Relaxed crystal structures

Mg16Te15 (I-43m), no spin, relaxed in r2SCAN+rVV10:
{"group": "I-43m", "cell": {"a": 12.7}, "sites": [["Mg", "8c", 0.1042, 0.1042, 0.1042], ["Mg", "24g", 0.1278, 0.1278, 0.6253], ["Te", "6b", 0, 0.5, 0.5], ["Te", "24g", 0.2435, 0.2435, 0.0021]]}
